Relaxed structures from a DFT study of Mo on Cu's site at the 1/2⟨110⟩ edge dislocation in Cu (Fm-3m)

They can include metastable forms and reference structures, such as a clean host or a free molecule. Learned potentials proposed many of the starting structures, and made any amorphous part.

The defect in the dipole's cell (Cu743Mo), relaxed in PBEsol with the first 506 atoms held:
744
Lattice="39.2928 0 0 0.0652 24.6673 2.1821 0 0 8.7284" pbc="T T T"
Cu 5.089 1.185 0.643
Cu 7.713 1.241 0.63
Cu 12.999 1.242 0.629
Cu 15.63 1.194 0.639
Cu 10.354 1.254 0.627
Cu 18.799 7.198 0.646
Cu 23.487 0.863 0.704
Cu 20.872 0.974 0.684
Cu 2.47 1.083 0.664
Cu 18.251 1.096 0.66
Cu 4.413 7.314 0.707
Cu 16.393 7.328 0.745
Cu 6.801 7.376 0.841
Cu 14.007 7.36 0.882
Cu 9.194 7.347 0.952
Cu 11.606 7.337 0.968
Cu 11.69 3.262 1.247
Cu 1.09 3.043 1.344
Cu 19.637 3.057 1.338
Cu 3.714 3.163 1.313
Cu 6.355 3.248 1.277
Cu 14.358 3.248 1.267
Cu 17.007 3.177 1.303
Cu 9.016 3.266 1.251
Cu 25.071 9.005 1.345
Cu 27.552 8.967 1.328
Cu 30.038 8.955 1.322
Cu 32.524 8.962 1.328
Cu 35.009 8.998 1.342
Cu 22.25 2.94 1.364
Cu 24.846 2.852 1.379
Cu 22.6 9.085 1.366
Cu 37.483 9.075 1.36
Cu 0.648 9.191 1.385
Cu 20.147 9.207 1.397
Cu 3.089 9.328 1.43
Cu 17.708 9.346 1.448
Cu 22.742 15.31 1.433
Cu 5.526 9.432 1.498
Cu 15.269 9.433 1.52
Cu 20.303 15.45 1.482
Cu 2.964 15.559 1.514
Cu 5.437 15.64 1.531
Cu 15.375 15.643 1.532
Cu 17.848 15.568 1.511
Cu 7.921 15.679 1.546
Cu 12.893 15.679 1.548
Cu 10.399 9.442 1.607
Cu 12.832 9.444 1.587
Cu 7.966 9.455 1.571
Cu 10.407 15.689 1.554
Cu 10.356 5.27 1.825
Cu 13.034 5.269 1.841
Cu 4.961 5.233 1.935
Cu 15.742 5.24 1.909
Cu 7.671 5.276 1.856
Cu 21.044 5.02 2.031
Cu 38.989 5.01 2.039
Cu 2.3 5.124 2.001
Cu 18.425 5.138 1.986
Cu 28.745 4.833 2.072
Cu 31.298 4.831 2.073
Cu 23.625 4.925 2.056
Cu 26.189 4.862 2.068
Cu 33.853 4.858 2.071
Cu 36.414 4.918 2.061
Cu 23.883 11.112 2.106
Cu 26.346 11.054 2.075
Cu 21.429 11.22 2.137
Cu 1.818 11.341 2.164
Cu 18.982 11.357 2.171
Cu 4.266 11.46 2.203
Cu 6.72 11.522 2.248
Cu 16.533 11.468 2.212
Cu 21.652 17.459 2.234
Cu 22.181 23.559 2.213
Cu 19.561 23.681 2.189
Cu 3.9 23.779 2.171
Cu 16.947 23.789 2.17
Cu 6.506 23.856 2.16
Cu 9.114 23.892 2.158
Cu 11.727 23.894 2.159
Cu 14.338 23.862 2.16
Cu 9.175 11.532 2.286
Cu 11.625 11.528 2.291
Cu 14.078 11.518 2.26
Cu 19.193 17.585 2.266
Cu 4.123 17.67 2.273
Cu 6.636 17.729 2.274
Cu 14.188 17.732 2.275
Cu 16.699 17.677 2.273
Cu 9.154 17.755 2.276
Cu 11.671 17.755 2.277
Cu 3.779 1.138 2.835
Cu 6.399 1.22 2.817
Cu 14.316 1.224 2.814
Cu 16.941 1.15 2.831
Cu 9.031 1.251 2.81
Cu 11.678 1.251 2.809
Cu 24.998 6.94 2.784
Cu 27.512 6.899 2.781
Cu 30.03 6.886 2.78
Cu 32.547 6.896 2.782
Cu 35.064 6.934 2.784
Cu 22.495 7.017 2.787
Cu 37.572 7.008 2.784
Cu 0.765 7.115 2.794
Cu 20.02 7.13 2.805
Cu 3.209 7.248 2.841
Cu 22.18 0.915 2.877
Cu 19.562 1.036 2.854
Cu 17.591 7.269 2.869
Cu 22.69 13.235 2.871
Cu 20.244 13.369 2.907
Cu 3.01 13.484 2.937
Cu 17.794 13.494 2.938
Cu 5.608 7.36 2.953
Cu 15.2 7.36 2.996
Cu 5.47 13.57 2.965
Cu 7.936 13.607 2.993
Cu 10.403 13.612 3.007
Cu 12.869 13.604 2.997
Cu 15.334 13.572 2.97
Cu 20.692 19.578 3.042
Cu 18.099 19.684 3.009
Cu 5.306 19.753 2.991
Cu 7.864 19.8 2.985
Cu 10.417 19.815 2.985
Cu 12.971 19.803 2.987
Cu 15.529 19.76 2.993
Cu 12.81 7.347 3.118
Cu 7.995 7.365 3.088
Cu 10.399 7.336 3.155
Cu 7.683 3.263 3.444
Cu 10.353 3.264 3.428
Cu 13.026 3.259 3.437
Cu 20.946 2.996 3.534
Cu 39.077 2.984 3.539
Cu 2.4 3.104 3.512
Cu 18.324 3.12 3.504
Cu 5.032 3.214 3.477
Cu 15.685 3.222 3.467
Cu 23.833 9.04 3.537
Cu 26.311 8.982 3.518
Cu 28.795 8.958 3.506
Cu 31.281 8.956 3.506
Cu 33.767 8.975 3.517
Cu 36.248 9.031 3.533
Cu 26.14 2.821 3.565
Cu 23.549 2.892 3.555
Cu 21.371 9.142 3.562
Cu 38.715 9.129 3.553
Cu 1.87 9.259 3.587
Cu 18.926 9.278 3.602
Cu 4.307 9.389 3.643
Cu 21.523 15.38 3.643
Cu 14.05 9.445 3.74
Cu 16.489 9.4 3.664
Cu 6.747 9.452 3.719
Cu 19.077 15.513 3.68
Cu 4.199 15.605 3.705
Cu 16.613 15.611 3.704
Cu 6.678 15.664 3.721
Cu 9.164 15.687 3.733
Cu 11.65 15.686 3.735
Cu 14.135 15.665 3.723
Cu 22.108 21.536 3.732
Cu 19.487 21.659 3.703
Cu 3.956 21.751 3.683
Cu 6.545 21.821 3.673
Cu 14.296 21.827 3.674
Cu 16.885 21.76 3.683
Cu 9.128 21.856 3.671
Cu 11.711 21.858 3.672
Cu 9.183 9.448 3.778
Cu 11.615 9.441 3.786
Cu 9.018 5.274 4.016
Cu 11.693 5.269 4.009
Cu 17.093 5.196 4.133
Cu 6.315 5.265 4.074
Cu 14.385 5.262 4.051
Cu 24.909 4.889 4.246
Cu 35.132 4.884 4.25
Cu 22.338 4.968 4.228
Cu 37.699 4.961 4.234
Cu 0.993 5.065 4.204
Cu 19.741 5.077 4.194
Cu 3.622 5.183 4.154
Cu 27.468 4.844 4.253
Cu 30.021 4.828 4.255
Cu 32.575 4.841 4.255
Cu 25.114 11.077 4.273
Cu 22.654 11.16 4.304
Cu 0.595 11.273 4.329
Cu 20.205 11.288 4.336
Cu 5.203 23.822 4.347
Cu 15.642 23.831 4.346
Cu 7.809 23.879 4.34
Cu 10.42 23.897 4.341
Cu 13.033 23.882 4.341
Cu 3.041 11.406 4.365
Cu 17.758 11.419 4.373
Cu 5.492 11.499 4.407
Cu 15.305 11.501 4.418
Cu 22.862 17.388 4.38
Cu 20.428 17.526 4.438
Cu 23.492 23.503 4.407
Cu 20.87 23.62 4.383
Cu 2.595 23.727 4.363
Cu 18.253 23.739 4.361
Cu 7.948 11.531 4.452
Cu 10.4 11.53 4.475
Cu 12.851 11.526 4.461
Cu 17.949 17.636 4.453
Cu 5.379 17.704 4.455
Cu 7.895 17.745 4.457
Cu 12.93 17.747 4.459
Cu 15.445 17.709 4.456
Cu 10.413 17.758 4.459
Cu 20.872 0.974 5.048
Cu 2.47 1.083 5.029
Cu 18.251 1.096 5.024
Cu 5.089 1.185 5.007
Cu 7.713 1.241 4.994
Cu 12.999 1.242 4.993
Cu 15.63 1.194 5.003
Cu 10.354 1.254 4.991
Cu 26.254 6.915 4.964
Cu 28.771 6.889 4.962
Cu 31.288 6.888 4.963
Cu 33.806 6.911 4.966
Cu 23.744 6.974 4.967
Cu 36.32 6.966 4.966
Cu 21.253 7.069 4.975
Cu 38.819 7.058 4.969
Cu 1.993 7.179 4.992
Cu 18.799 7.198 5.011
Cu 23.916 13.183 5.031
Cu 23.487 0.863 5.068
Cu 4.413 7.314 5.071
Cu 16.393 7.328 5.109
Cu 21.467 13.3 5.072
Cu 1.784 13.423 5.105
Cu 19.02 13.436 5.105
Cu 4.239 13.533 5.133
Cu 16.565 13.54 5.136
Cu 6.801 7.376 5.206
Cu 14.007 7.36 5.246
Cu 6.703 13.594 5.162
Cu 9.17 13.612 5.185
Cu 11.636 13.61 5.187
Cu 14.101 13.593 5.167
Cu 22.005 19.517 5.248
Cu 19.391 19.634 5.205
Cu 4.023 19.717 5.18
Cu 16.812 19.727 5.182
Cu 6.586 19.781 5.169
Cu 9.141 19.811 5.166
Cu 11.694 19.812 5.167
Cu 14.249 19.785 5.171
Cu 9.194 7.347 5.316
Cu 11.606 7.337 5.332
Cu 6.355 3.248 5.641
Cu 14.358 3.248 5.632
Cu 9.016 3.266 5.615
Cu 11.69 3.262 5.612
Cu 22.25 2.94 5.728
Cu 24.846 2.852 5.743
Cu 1.09 3.043 5.708
Cu 19.637 3.057 5.702
Cu 3.714 3.163 5.677
Cu 17.007 3.177 5.668
Cu 25.071 9.005 5.709
Cu 27.552 8.967 5.693
Cu 30.038 8.955 5.686
Cu 32.524 8.962 5.692
Cu 35.009 8.998 5.707
Cu 22.6 9.085 5.73
Cu 37.483 9.075 5.724
Cu 0.648 9.191 5.75
Cu 20.147 9.207 5.761
Cu 3.089 9.328 5.794
Cu 17.708 9.346 5.812
Cu 22.742 15.31 5.798
Cu 20.303 15.45 5.846
Cu 5.526 9.432 5.862
Cu 15.269 9.433 5.884
Cu 7.966 9.455 5.936
Cu 2.964 15.559 5.878
Cu 5.437 15.64 5.896
Cu 15.375 15.643 5.896
Cu 17.848 15.568 5.875
Cu 7.921 15.679 5.91
Cu 10.407 15.689 5.918
Cu 12.893 15.679 5.912
Cu 20.795 21.598 5.898
Cu 18.184 21.713 5.874
Cu 5.251 21.791 5.859
Cu 7.837 21.843 5.854
Cu 13.003 21.847 5.855
Cu 15.589 21.798 5.86
Cu 10.42 21.861 5.854
Cu 10.399 9.442 5.971
Cu 12.832 9.444 5.951
Cu 7.671 5.276 6.22
Cu 10.356 5.27 6.189
Cu 13.034 5.268 6.205
Cu 18.425 5.138 6.35
Cu 4.961 5.233 6.299
Cu 15.742 5.24 6.273
Cu 28.745 4.833 6.436
Cu 31.298 4.831 6.437
Cu 23.625 4.925 6.421
Cu 26.189 4.862 6.432
Cu 33.853 4.858 6.435
Cu 36.414 4.918 6.425
Cu 21.044 5.02 6.395
Cu 38.989 5.01 6.403
Cu 2.3 5.124 6.365
Cu 26.346 11.054 6.439
Cu 23.883 11.112 6.471
Cu 21.429 11.22 6.501
Cu 1.818 11.341 6.528
Cu 18.982 11.357 6.535
Cu 3.9 23.779 6.536
Cu 16.947 23.789 6.534
Cu 6.506 23.856 6.524
Cu 9.114 23.892 6.523
Cu 11.727 23.894 6.523
Cu 14.338 23.862 6.525
Cu 4.266 11.46 6.567
Cu 6.72 11.522 6.612
Cu 9.175 11.532 6.65
Cu 14.078 11.518 6.624
Cu 16.533 11.468 6.577
Cu 21.652 17.459 6.599
Cu 19.193 17.585 6.631
Cu 4.123 17.67 6.637
Cu 6.636 17.729 6.638
Cu 14.188 17.732 6.639
Cu 16.699 17.677 6.637
Cu 9.154 17.755 6.641
Cu 11.671 17.755 6.642
Cu 22.181 23.559 6.577
Cu 19.561 23.681 6.553
Cu 11.625 11.528 6.655
Cu 24.998 6.94 7.148
Cu 27.512 6.899 7.145
Cu 30.03 6.886 7.144
Cu 32.547 6.896 7.146
Cu 35.064 6.934 7.148
Cu 37.572 7.008 7.148
Cu 22.18 0.915 7.241
Cu 19.562 1.036 7.218
Cu 3.779 1.138 7.199
Cu 6.399 1.22 7.181
Cu 14.316 1.224 7.178
Cu 16.941 1.15 7.195
Cu 9.031 1.251 7.173
Cu 11.678 1.251 7.173
Cu 22.495 7.017 7.151
Cu 0.765 7.115 7.157
Cu 20.02 7.13 7.168
Cu 3.209 7.248 7.204
Cu 17.591 7.269 7.233
Cu 22.69 13.235 7.235
Cu 5.608 7.36 7.316
Cu 20.244 13.369 7.271
Cu 3.01 13.484 7.302
Cu 17.794 13.494 7.303
Cu 5.47 13.57 7.33
Cu 15.334 13.572 7.334
Cu 7.864 19.8 7.349
Cu 10.417 19.815 7.349
Cu 15.2 7.36 7.36
Cu 7.936 13.607 7.357
Cu 10.403 13.612 7.371
Cu 12.869 13.604 7.362
Cu 20.692 19.578 7.406
Cu 18.099 19.684 7.374
Cu 5.306 19.753 7.355
Cu 12.971 19.803 7.351
Cu 15.529 19.76 7.357
Cu 10.399 7.336 7.519
Cu 12.809 7.347 7.482
Cu 7.995 7.365 7.452
Cu 5.032 3.214 7.841
Cu 15.685 3.222 7.83
Cu 7.683 3.263 7.808
Cu 10.353 3.264 7.792
Cu 13.026 3.259 7.801
Cu 26.14 2.821 7.929
Cu 23.549 2.892 7.919
Cu 20.946 2.996 7.898
Cu 39.077 2.984 7.902
Cu 2.4 3.104 7.875
Cu 18.324 3.12 7.868
Cu 23.833 9.04 7.901
Cu 26.311 8.982 7.882
Cu 28.795 8.958 7.869
Cu 31.281 8.956 7.869
Cu 33.767 8.975 7.881
Cu 36.248 9.031 7.896
Cu 21.371 9.142 7.926
Cu 38.715 9.129 7.917
Cu 1.87 9.259 7.951
Cu 18.926 9.278 7.965
Cu 4.307 9.389 8.007
Cu 16.489 9.4 8.028
Cu 21.523 15.379 8.007
Cu 19.077 15.513 8.045
Cu 3.956 21.751 8.048
Cu 6.545 21.821 8.037
Cu 14.296 21.827 8.038
Cu 16.885 21.76 8.048
Cu 9.128 21.856 8.036
Cu 11.711 21.858 8.036
Cu 9.183 9.448 8.142
Cu 14.05 9.445 8.104
Cu 6.747 9.452 8.083
Cu 4.199 15.605 8.07
Cu 16.613 15.611 8.069
Cu 6.678 15.664 8.086
Cu 9.164 15.687 8.098
Cu 11.65 15.686 8.099
Cu 14.135 15.665 8.088
Cu 22.108 21.536 8.097
Cu 19.487 21.659 8.067
Cu 11.615 9.441 8.15
Cu 6.315 5.265 8.438
Cu 9.018 5.274 8.38
Cu 11.693 5.269 8.373
Cu 14.385 5.262 8.414
Cu 3.622 5.183 8.518
Cu 17.093 5.196 8.497
Cu 27.468 4.844 8.616
Cu 30.021 4.828 8.618
Cu 32.575 4.841 8.619
Cu 24.909 4.889 8.609
Cu 35.132 4.884 8.613
Cu 22.338 4.968 8.592
Cu 37.699 4.961 8.597
Cu 0.993 5.065 8.568
Cu 19.741 5.077 8.558
Cu 25.114 11.077 8.637
Cu 22.654 11.16 8.668
Cu 0.595 11.273 8.693
Cu 20.205 11.288 8.699
Cu 3.041 11.406 8.729
Cu 17.758 11.419 8.737
Cu 22.862 17.388 8.744
Cu 20.87 23.62 8.748
Cu 2.595 23.727 8.727
Cu 18.253 23.739 8.725
Cu 5.203 23.822 8.711
Cu 15.642 23.831 8.711
Cu 7.809 23.879 8.705
Cu 10.42 23.897 8.706
Cu 13.033 23.882 8.706
Cu 5.492 11.499 8.771
Cu 7.948 11.531 8.816
Cu 10.4 11.53 8.839
Cu 12.851 11.526 8.825
Cu 15.305 11.501 8.782
Cu 20.428 17.526 8.803
Cu 17.949 17.636 8.818
Cu 5.379 17.704 8.82
Cu 7.895 17.745 8.822
Cu 12.93 17.747 8.823
Cu 15.445 17.709 8.821
Cu 10.413 17.758 8.824
Cu 23.492 23.503 8.771
Cu 26.254 6.915 9.328
Cu 28.771 6.889 9.326
Cu 31.288 6.888 9.327
Cu 33.806 6.911 9.329
Cu 23.744 6.974 9.331
Cu 36.32 6.966 9.33
Cu 21.253 7.069 9.338
Cu 38.819 7.058 9.332
Cu 1.993 7.179 9.356
Cu 23.916 13.183 9.396
Cu 21.467 13.3 9.436
Cu 1.784 13.423 9.47
Cu 19.02 13.436 9.47
Cu 4.239 13.533 9.498
Cu 16.565 13.54 9.501
Cu 6.703 13.594 9.527
Cu 9.17 13.612 9.549
Cu 14.101 13.593 9.532
Cu 4.023 19.717 9.545
Cu 16.812 19.727 9.546
Cu 6.586 19.781 9.534
Cu 9.141 19.811 9.531
Cu 11.694 19.812 9.532
Cu 14.249 19.785 9.536
Cu 11.636 13.61 9.552
Cu 22.005 19.517 9.613
Cu 19.391 19.634 9.57
Cu 18.184 21.713 10.239
Cu 5.251 21.791 10.224
Cu 7.837 21.843 10.218
Cu 13.003 21.847 10.22
Cu 15.589 21.798 10.224
Cu 10.42 21.861 10.219
Cu 20.795 21.598 10.263
Cu 31.321 0.749 0.71
Cu 26.096 0.788 0.713
Cu 28.7 0.761 0.715
Cu 33.929 0.786 0.708
Cu 36.545 0.873 0.705
Cu 39.149 0.968 0.687
Cu 27.43 2.804 1.385
Cu 30.018 2.782 1.383
Cu 32.599 2.8 1.38
Cu 35.182 2.848 1.378
Cu 37.78 2.938 1.368
Cu 25.178 15.217 1.361
Cu 34.923 15.191 1.383
Cu 37.355 15.314 1.447
Cu 0.505 15.442 1.491
Cu 28.843 17.303 1.915
Cu 31.253 17.283 1.929
Cu 26.445 17.283 2.004
Cu 28.81 11.033 2.053
Cu 31.277 11.025 2.057
Cu 33.746 11.039 2.08
Cu 36.211 11.102 2.104
Cu 38.665 11.21 2.132
Cu 33.645 17.196 2.084
Cu 24.061 17.327 2.143
Cu 36.023 17.332 2.184
Cu 38.445 17.459 2.248
Cu 27.431 23.408 2.241
Cu 30.063 23.406 2.245
Cu 32.724 23.41 2.232
Cu 24.804 23.458 2.233
Cu 35.371 23.482 2.233
Cu 37.976 23.562 2.212
Cu 1.293 23.672 2.191
Cu 1.621 17.575 2.271
Cu 25.141 13.147 2.825
Cu 27.596 13.119 2.78
Cu 30.046 13.107 2.766
Cu 32.499 13.098 2.793
Cu 34.957 13.128 2.835
Cu 30.017 0.743 2.892
Cu 24.791 0.821 2.892
Cu 27.401 0.764 2.896
Cu 32.626 0.765 2.886
Cu 35.231 0.816 2.887
Cu 37.842 0.91 2.878
Cu 1.164 1.026 2.858
Cu 37.408 13.231 2.873
Cu 0.56 13.36 2.91
Cu 0.169 19.57 3.037
Cu 2.744 19.673 3.006
Cu 23.33 19.459 3.098
Cu 36.859 19.46 3.073
Cu 26.03 19.385 3.18
Cu 28.716 19.374 3.218
Cu 31.392 19.365 3.239
Cu 34.192 19.36 3.174
Cu 26.396 15.199 3.503
Cu 28.832 15.201 3.453
Cu 31.261 15.182 3.467
Cu 33.702 15.155 3.543
Cu 28.726 2.787 3.565
Cu 31.308 2.785 3.565
Cu 33.89 2.818 3.564
Cu 36.478 2.887 3.555
Cu 36.137 15.249 3.599
Cu 23.958 15.253 3.582
Cu 38.574 15.378 3.653
Cu 1.731 15.504 3.687
Cu 38.054 21.539 3.732
Cu 1.366 21.651 3.703
Cu 24.743 21.431 3.767
Cu 27.398 21.388 3.797
Cu 30.064 21.382 3.803
Cu 32.767 21.358 3.758
Cu 35.434 21.432 3.758
Cu 27.636 17.292 4.13
Cu 30.039 17.301 4.087
Cu 27.578 11.041 4.244
Cu 30.044 11.029 4.234
Cu 32.511 11.03 4.248
Cu 32.442 17.267 4.163
Cu 34.979 11.064 4.274
Cu 37.439 11.152 4.301
Cu 25.252 17.288 4.258
Cu 34.833 17.266 4.316
Cu 37.232 17.393 4.407
Cu 0.385 17.518 4.448
Cu 26.115 23.426 4.423
Cu 28.751 23.396 4.424
Cu 31.409 23.382 4.412
Cu 34.038 23.416 4.406
Cu 36.665 23.505 4.402
Cu 39.282 23.617 4.385
Cu 2.872 17.625 4.455
Cu 28.821 13.115 4.949
Cu 39.147 0.966 5.05
Cu 26.368 13.127 4.982
Cu 31.272 13.102 4.96
Cu 33.728 13.103 5.001
Cu 36.182 13.178 5.037
Cu 28.71 0.748 5.074
Cu 31.323 0.748 5.072
Cu 26.097 0.786 5.076
Cu 33.928 0.784 5.07
Cu 36.535 0.86 5.064
Cu 38.63 13.294 5.074
Cu 38.157 19.515 5.238
Cu 1.457 19.624 5.202
Cu 24.677 19.412 5.321
Cu 35.533 19.404 5.294
Cu 27.386 19.376 5.393
Cu 30.05 19.369 5.409
Cu 32.786 19.36 5.36
Cu 30.041 15.194 5.632
Cu 27.433 2.799 5.747
Cu 30.018 2.78 5.747
Cu 32.599 2.799 5.746
Cu 35.183 2.847 5.742
Cu 37.776 2.933 5.729
Cu 25.177 15.216 5.725
Cu 27.611 15.196 5.654
Cu 32.478 15.178 5.676
Cu 34.92 15.203 5.753
Cu 37.355 15.311 5.812
Cu 0.504 15.443 5.855
Cu 34.093 21.393 5.933
Cu 23.423 21.478 5.932
Cu 36.735 21.479 5.927
Cu 0.065 21.596 5.898
Cu 2.663 21.704 5.876
Cu 26.068 21.401 5.966
Cu 28.739 21.381 5.986
Cu 31.425 21.367 5.957
Cu 28.833 17.302 6.278
Cu 31.238 17.279 6.28
Cu 28.808 11.029 6.416
Cu 31.277 11.024 6.421
Cu 33.747 11.038 6.445
Cu 26.442 17.282 6.371
Cu 33.63 17.254 6.41
Cu 36.212 11.102 6.468
Cu 38.665 11.211 6.496
Cu 24.059 17.326 6.507
Cu 36.021 17.327 6.551
Cu 38.445 17.457 6.617
Cu 1.624 17.574 6.636
Cu 27.435 23.403 6.606
Cu 30.087 23.382 6.601
Cu 32.724 23.405 6.584
Cu 24.803 23.459 6.598
Cu 35.347 23.455 6.587
Cu 37.97 23.556 6.575
Cu 1.293 23.673 6.556
Cu 27.593 13.119 7.145
Cu 30.039 13.096 7.127
Cu 37.84 0.91 7.239
Cu 1.163 1.025 7.222
Cu 25.141 13.147 7.19
Cu 32.5 13.096 7.155
Cu 34.959 13.132 7.199
Cu 37.408 13.233 7.239
Cu 30.015 0.747 7.257
Cu 24.792 0.82 7.256
Cu 27.404 0.762 7.257
Cu 32.625 0.768 7.255
Cu 35.233 0.821 7.252
Cu 0.56 13.359 7.273
Cu 0.163 19.57 7.397
Cu 2.742 19.673 7.371
Cu 26.034 19.385 7.542
Cu 31.427 19.354 7.54
Cu 34.165 19.384 7.472
Cu 23.332 19.459 7.463
Cu 36.843 19.456 7.451
Cu 28.73 19.373 7.596
Cu 28.828 15.201 7.819
Cu 31.249 15.151 7.82
Cu 28.725 2.787 7.928
Cu 31.307 2.787 7.93
Cu 33.891 2.82 7.928
Cu 36.479 2.888 7.919
Cu 26.395 15.199 7.87
Cu 33.702 15.164 7.891
Cu 23.958 15.253 7.946
Cu 36.134 15.259 7.968
Cu 38.575 15.377 8.019
Cu 1.731 15.504 8.051
Cu 24.746 21.43 8.133
Cu 32.761 21.395 8.13
Cu 35.415 21.432 8.117
Cu 38.044 21.534 8.091
Cu 1.362 21.65 8.069
Cu 27.405 21.385 8.159
Cu 30.088 21.368 8.159
Cu 30.039 17.306 8.448
Cu 32.418 17.194 8.5
Cu 27.637 17.294 8.497
Cu 27.576 11.038 8.608
Cu 30.043 11.026 8.598
Cu 32.511 11.028 8.612
Cu 34.979 11.065 8.638
Cu 25.251 17.288 8.62
Cu 37.44 11.15 8.664
Cu 34.801 17.304 8.677
Cu 39.278 23.614 8.746
Cu 37.221 17.393 8.772
Cu 0.383 17.517 8.81
Cu 2.871 17.625 8.82
Cu 26.117 23.425 8.783
Cu 28.761 23.388 8.785
Cu 31.403 23.396 8.781
Cu 34.04 23.431 8.775
Cu 36.659 23.503 8.764
Cu 26.369 13.129 9.348
Cu 28.819 13.11 9.313
Cu 31.27 13.096 9.321
Cu 33.729 13.104 9.36
Cu 36.185 13.174 9.399
Cu 38.63 13.295 9.439
Cu 38.164 19.513 9.6
Cu 1.458 19.623 9.564
Mo 32.808 19.341 9.728
Cu 24.678 19.412 9.684
Cu 35.518 19.426 9.662
Cu 27.383 19.377 9.755
Cu 30.081 19.375 9.776
Cu 27.616 15.199 10.019
Cu 30.044 15.191 9.998
Cu 32.477 15.157 10.04
Cu 2.663 21.704 10.238
Cu 26.069 21.401 10.329
Cu 28.732 21.385 10.347
Cu 31.397 21.404 10.348
Cu 34.126 21.437 10.33
Cu 23.422 21.478 10.296
Cu 36.749 21.49 10.29
Cu 0.064 21.595 10.261
